Relaxed structures from a DFT study of these cases:
- the reaction Co* + Hhfac(g) → Co(hfac)* + H* (on O) at a top Co atom (originally bonded to 5 O) on bare CoO(100)
- a top Co atom (originally bonded to 5 O) carrying 1 hfac (the surface has 1 H on its O atoms) on bare CoO(100)

They can include metastable forms and reference structures, such as a clean host or a free molecule. Learned potentials proposed many of the starting structures, and made any amorphous part.

A slab (C5Co64F6H2O66), relaxed in r2SCAN+rVV10 with the first 32 atoms held:
143
Lattice="11.9444 0 0 2.9861 11.9028 0 0 0 25" pbc="T T F"
Co 1.493 1.45 6.023
Co 4.479 1.45 6.024
Co 7.465 1.45 6.023
Co 10.451 1.45 6.024
O 2.986 2.96 6
O 5.972 2.96 6
O 8.958 2.96 6
O 11.944 2.96 6
Co 1.493 4.425 6.023
Co 4.479 4.425 6.024
Co 7.465 4.425 6.024
Co 10.452 4.425 6.024
O 2.986 5.935 6
O 5.972 5.935 6
O 8.958 5.935 6
O 11.944 5.935 6
Co 4.479 7.401 6.023
Co 7.465 7.401 6.024
Co 10.451 7.401 6.024
Co 13.438 7.401 6.024
O 2.986 8.911 6
O 5.972 8.911 6
O 8.958 8.911 6
O 11.944 8.911 6
Co 4.479 10.377 6.023
Co 7.465 10.377 6.024
Co 10.451 10.377 6.023
Co 13.438 10.377 6.024
O 2.986 11.887 6
O 5.972 11.887 6
O 8.958 11.887 6
O 11.944 11.887 6
Co 2.987 0.023 8.095
Co 5.974 0.023 8.096
Co 8.96 0.022 8.098
Co 11.942 0.024 8.1
O 1.492 1.515 8.113
O 4.48 1.52 8.11
O 7.467 1.511 8.111
O 10.447 1.514 8.115
Co 2.985 2.998 8.102
Co 5.973 2.999 8.098
Co 8.957 2.998 8.097
Co 11.945 2.998 8.097
O 1.496 4.499 8.123
O 4.469 4.5 8.125
O 7.465 4.489 8.113
O 10.455 4.495 8.12
Co 2.983 5.976 8.112
Co 5.97 5.977 8.1
Co 8.959 5.975 8.098
Co 11.948 5.976 8.103
O 4.462 7.468 8.134
O 7.467 7.462 8.112
O 10.461 7.466 8.123
O 13.444 7.466 8.104
Co 5.97 8.949 8.099
Co 8.961 8.948 8.096
Co 11.95 8.947 8.106
Co 2.983 8.953 8.113
O 4.466 10.434 8.125
O 7.467 10.44 8.11
O 10.463 10.433 8.12
O 13.441 10.431 8.132
O 2.998 0.041 10.186
O 5.976 0.028 10.195
O 8.947 0.023 10.204
O 11.945 0.029 10.203
Co 1.495 1.517 10.223
Co 4.482 1.521 10.22
Co 7.465 1.517 10.221
Co 10.45 1.515 10.222
O 2.986 3.01 10.204
O 5.978 2.994 10.199
O 8.957 3.001 10.201
O 11.935 3 10.191
Co 1.488 4.492 10.23
Co 4.481 4.494 10.223
Co 7.466 4.49 10.22
Co 10.453 4.491 10.218
O 5.979 5.97 10.196
O 8.965 5.975 10.203
O 11.974 6.012 10.23
Co 4.477 7.474 10.239
Co 7.462 7.471 10.217
Co 10.452 7.469 10.233
Co 13.451 7.483 10.221
O 11.975 8.92 10.247
O 5.979 8.959 10.191
O 8.968 8.951 10.196
Co 4.486 10.448 10.219
Co 7.467 10.448 10.214
Co 10.449 10.446 10.216
Co 13.436 10.454 10.242
O 2.951 6.015 10.283
O 2.951 8.938 10.302
Co 3 0.093 12.3
Co 5.963 0.096 12.297
Co 8.967 0.108 12.304
Co 11.949 0.088 12.31
O 1.497 1.553 12.317
O 4.48 1.552 12.32
O 7.468 1.557 12.329
O 10.456 1.561 12.317
Co 2.982 3.047 12.311
Co 11.946 3.041 12.296
Co 5.982 3.054 12.309
Co 8.942 3.058 12.304
O 1.453 4.501 12.283
O 4.516 4.485 12.288
O 7.468 4.539 12.319
O 10.423 4.504 12.315
Co 5.973 6.04 12.302
Co 8.914 6.044 12.296
Co 11.809 5.974 12.331
O 4.526 7.503 12.278
O 7.46 7.517 12.318
O 10.405 7.503 12.33
Co 5.984 9.016 12.319
Co 8.928 9.017 12.294
Co 11.869 9.095 12.326
O 4.527 10.529 12.272
O 7.481 10.492 12.299
O 10.426 10.498 12.313
O 13.417 10.51 12.323
Co 3.012 5.918 12.37
Co 3.046 9.079 12.382
O 13.237 7.497 12.63
H 13.543 7.513 13.556
O 2.889 5.976 14.389
O 3.032 8.817 14.401
F 6.033 9.761 14.792
F 5.799 4.708 15.075
C 3.876 6.115 15.148
C 4.015 8.559 15.136
F 3.872 3.731 15.275
F 4.284 10.923 15.354
C 4.892 9.757 15.549
C 4.563 4.817 15.624
C 4.453 7.31 15.581
H 5.3 7.265 16.252
F 5.285 9.694 16.827
F 4.726 4.797 16.956

A slab (C5Co64F6H2O66), relaxed in r2SCAN+rVV10 with the first 32 atoms held:
143
Lattice="11.9444 0 0 2.9861 11.9028 0 0 0 25" pbc="T T F"
Co 1.493 1.45 6.023
Co 4.479 1.45 6.024
Co 7.465 1.45 6.023
Co 10.451 1.45 6.024
O 2.986 2.96 6
O 5.972 2.96 6
O 8.958 2.96 6
O 11.944 2.96 6
Co 1.493 4.425 6.023
Co 4.479 4.425 6.024
Co 7.465 4.425 6.024
Co 10.452 4.425 6.024
O 2.986 5.935 6
O 5.972 5.935 6
O 8.958 5.935 6
O 11.944 5.935 6
Co 4.479 7.401 6.023
Co 7.465 7.401 6.024
Co 10.451 7.401 6.024
Co 13.438 7.401 6.024
O 2.986 8.911 6
O 5.972 8.911 6
O 8.958 8.911 6
O 11.944 8.911 6
Co 4.479 10.377 6.023
Co 7.465 10.377 6.024
Co 10.451 10.377 6.023
Co 13.438 10.377 6.024
O 2.986 11.887 6
O 5.972 11.887 6
O 8.958 11.887 6
O 11.944 11.887 6
Co 2.987 0.023 8.095
Co 5.973 0.023 8.095
Co 8.96 0.023 8.097
Co 11.942 0.025 8.099
O 1.491 1.516 8.116
O 4.48 1.52 8.111
O 7.466 1.512 8.112
O 10.451 1.514 8.116
Co 2.985 2.998 8.101
Co 5.973 2.999 8.098
Co 8.958 2.998 8.097
Co 11.945 2.999 8.098
O 1.496 4.499 8.125
O 4.469 4.501 8.127
O 7.465 4.488 8.113
O 10.456 4.496 8.123
Co 2.982 5.977 8.111
Co 5.97 5.975 8.098
Co 8.961 5.975 8.097
Co 11.948 5.979 8.104
O 4.46 7.468 8.135
O 7.466 7.461 8.112
O 10.463 7.466 8.126
O 13.446 7.467 8.107
Co 5.97 8.948 8.098
Co 8.961 8.947 8.095
Co 11.95 8.948 8.106
Co 2.982 8.953 8.111
O 4.466 10.435 8.124
O 7.466 10.441 8.109
O 10.461 10.435 8.119
O 13.441 10.432 8.131
O 2.998 0.039 10.186
O 5.975 0.029 10.196
O 8.946 0.025 10.202
O 11.944 0.031 10.203
Co 1.495 1.515 10.224
Co 4.482 1.519 10.22
Co 7.465 1.516 10.221
Co 10.45 1.515 10.222
O 2.985 3.008 10.207
O 5.979 2.993 10.199
O 8.96 2.996 10.201
O 11.937 3.014 10.199
Co 1.487 4.49 10.231
Co 4.481 4.491 10.223
Co 7.468 4.488 10.218
Co 10.454 4.493 10.221
O 5.976 5.968 10.194
O 8.969 5.968 10.199
O 11.977 6.028 10.241
Co 4.476 7.47 10.236
Co 7.461 7.467 10.214
Co 10.452 7.47 10.241
Co 13.45 7.491 10.223
O 11.974 8.929 10.244
O 5.977 8.957 10.188
O 8.962 8.953 10.192
Co 4.486 10.447 10.214
Co 7.466 10.445 10.213
Co 10.447 10.445 10.215
Co 13.433 10.455 10.24
O 2.943 6.007 10.288
O 2.951 8.94 10.298
Co 3.001 0.085 12.297
Co 5.964 0.093 12.298
Co 8.964 0.104 12.302
Co 11.946 0.079 12.308
O 1.495 1.543 12.317
O 4.481 1.547 12.323
O 7.47 1.56 12.332
O 10.455 1.556 12.319
Co 2.989 3.035 12.313
Co 11.941 3.022 12.309
Co 5.988 3.052 12.307
Co 8.945 3.061 12.303
O 1.457 4.482 12.31
O 4.522 4.481 12.289
O 7.472 4.54 12.316
O 10.423 4.506 12.328
Co 11.869 5.913 12.315
Co 5.975 6.037 12.299
Co 8.914 6.049 12.297
O 4.523 7.5 12.273
O 7.452 7.513 12.314
O 10.393 7.512 12.32
Co 5.983 9.013 12.313
Co 8.931 9.011 12.294
Co 11.852 9.082 12.327
O 4.526 10.523 12.269
O 7.48 10.484 12.302
O 10.425 10.504 12.312
O 13.413 10.508 12.318
Co 3.024 5.91 12.366
Co 3.039 9.08 12.372
O 13.216 7.5 12.621
H 13.55 7.501 13.537
O 2.909 6.001 14.379
O 3.016 8.841 14.388
F 6.009 9.82 14.825
F 5.822 4.765 15.046
C 3.89 6.155 15.145
C 3.996 8.599 15.132
F 3.909 3.772 15.294
F 4.235 10.968 15.333
C 4.596 4.867 15.62
C 4.448 7.356 15.581
C 4.852 9.81 15.552
H 5.29 7.323 16.259
F 5.213 9.762 16.841
F 4.787 4.861 16.948

A slab (C5Co64F6H2O66), relaxed in r2SCAN+rVV10 with the first 32 atoms held:
143
Lattice="11.9444 0 0 2.9861 11.9028 0 0 0 25" pbc="T T F"
Co 1.493 1.45 6.023
Co 4.479 1.45 6.024
Co 7.465 1.45 6.023
Co 10.451 1.45 6.024
O 2.986 2.96 6
O 5.972 2.96 6
O 8.958 2.96 6
O 11.944 2.96 6
Co 1.493 4.425 6.023
Co 4.479 4.425 6.024
Co 7.465 4.425 6.024
Co 10.452 4.425 6.024
O 2.986 5.935 6
O 5.972 5.935 6
O 8.958 5.935 6
O 11.944 5.935 6
Co 4.479 7.401 6.023
Co 7.465 7.401 6.024
Co 10.451 7.401 6.024
Co 13.438 7.401 6.024
O 2.986 8.911 6
O 5.972 8.911 6
O 8.958 8.911 6
O 11.944 8.911 6
Co 4.479 10.377 6.023
Co 7.465 10.377 6.024
Co 10.451 10.377 6.023
Co 13.438 10.377 6.024
O 2.986 11.887 6
O 5.972 11.887 6
O 8.958 11.887 6
O 11.944 11.887 6
Co 2.984 0.021 8.1
Co 5.971 0.025 8.096
Co 8.962 0.024 8.1
Co 11.944 0.024 8.103
O 1.496 1.522 8.123
O 4.477 1.52 8.122
O 7.461 1.525 8.12
O 10.452 1.518 8.117
Co 2.988 2.996 8.104
Co 5.968 2.998 8.104
Co 8.957 2.998 8.101
Co 11.946 3 8.102
O 1.504 4.493 8.131
O 4.474 4.491 8.097
O 7.46 4.488 8.123
O 10.451 4.484 8.115
Co 2.988 5.976 8.108
Co 5.967 5.971 8.097
Co 8.956 5.971 8.096
Co 11.946 5.974 8.097
O 4.469 7.46 8.13
O 7.455 7.456 8.116
O 10.451 7.46 8.11
O 13.454 7.464 8.128
Co 2.989 8.955 8.118
Co 5.97 8.953 8.095
Co 8.961 8.952 8.092
Co 11.945 8.953 8.097
O 4.475 10.438 8.122
O 7.466 10.441 8.111
O 10.454 10.449 8.104
O 13.446 10.438 8.122
O 2.979 0.027 10.196
O 5.975 0.035 10.195
O 8.955 0.045 10.197
O 11.944 0.035 10.205
Co 1.494 1.514 10.228
Co 4.476 1.509 10.238
Co 7.46 1.519 10.224
Co 10.451 1.515 10.23
O 3.021 3.028 10.24
O 5.937 3.032 10.238
O 8.947 3.005 10.217
O 11.945 2.996 10.21
Co 1.494 4.498 10.235
Co 4.463 4.502 10.21
Co 7.459 4.489 10.232
Co 10.45 4.495 10.216
O 5.937 5.929 10.222
O 8.945 5.974 10.198
O 11.936 5.973 10.188
Co 4.489 7.485 10.23
Co 7.48 7.479 10.202
Co 10.455 7.475 10.216
Co 13.427 7.486 10.215
O 5.993 8.947 10.191
O 8.969 8.959 10.184
O 11.932 8.97 10.188
Co 4.475 10.438 10.236
Co 7.468 10.444 10.217
Co 13.441 10.44 10.236
Co 10.454 10.453 10.21
O 3.016 5.959 10.282
O 2.995 8.953 10.275
Co 2.986 0.057 12.303
Co 5.961 0.063 12.298
Co 8.973 0.082 12.309
Co 11.933 0.062 12.317
O 1.474 1.532 12.328
O 4.474 1.493 12.309
O 7.486 1.542 12.331
O 10.453 1.576 12.337
Co 2.889 2.984 12.338
Co 6.085 2.978 12.343
Co 8.991 3.073 12.305
Co 11.93 3.065 12.309
O 1.475 4.519 12.3
O 7.467 4.549 12.35
O 10.447 4.549 12.317
Co 11.936 6.044 12.303
Co 2.945 6.137 12.336
Co 6.101 6.1 12.261
Co 8.996 6.053 12.299
O 4.585 7.461 12.286
O 7.528 7.533 12.294
O 10.448 7.517 12.313
O 13.348 7.526 12.251
Co 5.97 9.017 12.302
Co 8.976 9.028 12.289
Co 11.922 9.032 12.32
O 4.494 10.49 12.309
O 7.464 10.459 12.313
O 10.434 10.503 12.296
O 13.417 10.517 12.298
Co 2.991 8.986 12.427
O 4.533 4.314 12.631
H 4.367 4.614 13.543
O 3.17 5.868 14.34
O 2.792 8.711 14.418
F 11.728 9.493 14.745
F 2.351 3.53 15.101
F 12.282 4.344 15.125
C 2.15 5.908 15.078
C 13.773 8.347 15.118
C 13.405 7.041 15.495
F 13.378 10.665 15.533
C 1.601 4.549 15.558
C 12.816 9.463 15.583
H 12.548 6.915 16.143
F 12.334 9.27 16.816
F 1.576 4.464 16.895

A slab (C5Co64F6H2O66), relaxed in r2SCAN+rVV10 with the first 32 atoms held:
143
Lattice="11.9444 0 0 2.9861 11.9028 0 0 0 25" pbc="T T F"
Co 1.493 1.45 6.023
Co 4.479 1.45 6.024
Co 7.465 1.45 6.023
Co 10.451 1.45 6.024
O 2.986 2.96 6
O 5.972 2.96 6
O 8.958 2.96 6
O 11.944 2.96 6
Co 1.493 4.425 6.023
Co 4.479 4.425 6.024
Co 7.465 4.425 6.024
Co 10.452 4.425 6.024
O 2.986 5.935 6
O 5.972 5.935 6
O 8.958 5.935 6
O 11.944 5.935 6
Co 4.479 7.401 6.023
Co 7.465 7.401 6.024
Co 10.451 7.401 6.024
Co 13.438 7.401 6.024
O 2.986 8.911 6
O 5.972 8.911 6
O 8.958 8.911 6
O 11.944 8.911 6
Co 4.479 10.377 6.023
Co 7.465 10.377 6.024
Co 10.451 10.377 6.023
Co 13.438 10.377 6.024
O 2.986 11.887 6
O 5.972 11.887 6
O 8.958 11.887 6
O 11.944 11.887 6
Co 2.987 0.024 8.095
Co 5.974 0.023 8.096
Co 8.96 0.022 8.097
Co 11.942 0.025 8.1
O 1.493 1.514 8.113
O 4.481 1.519 8.11
O 7.467 1.51 8.112
O 10.448 1.511 8.115
Co 2.985 2.999 8.102
Co 5.972 3 8.098
Co 8.957 2.998 8.098
Co 11.945 2.998 8.097
O 1.495 4.5 8.123
O 4.471 4.502 8.125
O 7.465 4.49 8.113
O 10.454 4.496 8.12
Co 2.982 5.976 8.112
Co 5.97 5.977 8.099
Co 8.96 5.975 8.098
Co 11.948 5.976 8.103
O 4.461 7.47 8.135
O 7.466 7.463 8.112
O 10.461 7.467 8.123
O 13.445 7.469 8.106
Co 5.97 8.949 8.098
Co 8.961 8.948 8.096
Co 11.95 8.947 8.106
Co 2.982 8.953 8.112
O 4.466 10.434 8.124
O 7.468 10.44 8.109
O 10.462 10.433 8.121
O 13.44 10.431 8.132
O 2.997 0.041 10.185
O 5.975 0.028 10.196
O 8.946 0.023 10.203
O 11.943 0.029 10.202
Co 1.495 1.517 10.223
Co 4.481 1.522 10.22
Co 7.464 1.517 10.221
Co 10.45 1.515 10.222
O 2.987 3.011 10.204
O 5.979 2.994 10.197
O 8.957 3 10.2
O 11.935 3.001 10.191
Co 1.489 4.493 10.232
Co 4.481 4.495 10.223
Co 7.466 4.49 10.219
Co 10.454 4.491 10.218
O 5.979 5.972 10.195
O 8.966 5.976 10.203
O 11.974 6.012 10.23
Co 4.477 7.473 10.239
Co 7.462 7.47 10.217
Co 10.453 7.468 10.232
Co 13.451 7.483 10.22
O 11.975 8.921 10.246
O 5.979 8.959 10.189
O 8.968 8.952 10.196
Co 4.486 10.449 10.216
Co 7.466 10.448 10.214
Co 10.448 10.446 10.217
Co 13.435 10.454 10.24
O 2.95 6.018 10.285
O 2.95 8.941 10.297
Co 3 0.092 12.299
Co 5.962 0.097 12.298
Co 8.965 0.108 12.303
Co 11.948 0.088 12.309
O 1.495 1.551 12.316
O 4.48 1.551 12.32
O 7.468 1.558 12.329
O 10.455 1.56 12.316
Co 2.982 3.046 12.311
Co 11.946 3.041 12.296
Co 5.982 3.055 12.308
Co 8.942 3.059 12.302
O 1.452 4.499 12.287
O 4.518 4.487 12.287
O 7.47 4.54 12.316
O 10.424 4.505 12.315
Co 5.972 6.04 12.302
Co 8.914 6.043 12.295
Co 11.81 5.974 12.331
O 4.527 7.507 12.277
O 7.461 7.516 12.317
O 10.406 7.505 12.33
Co 5.982 9.017 12.317
Co 8.927 9.016 12.296
Co 11.867 9.094 12.324
O 4.525 10.529 12.268
O 7.478 10.488 12.299
O 10.424 10.499 12.312
O 13.413 10.509 12.318
Co 3.013 5.916 12.373
Co 3.044 9.079 12.375
O 13.238 7.494 12.628
H 13.545 7.519 13.553
O 2.918 5.993 14.391
O 3.016 8.838 14.395
F 6.009 9.821 14.819
F 5.835 4.77 15.044
C 3.999 8.599 15.136
C 3.899 6.153 15.154
F 3.928 3.77 15.312
F 4.236 10.968 15.332
C 4.613 4.869 15.629
C 4.454 7.358 15.587
C 4.854 9.811 15.551
H 5.297 7.329 16.263
F 5.221 9.767 16.838
F 4.815 4.868 16.955
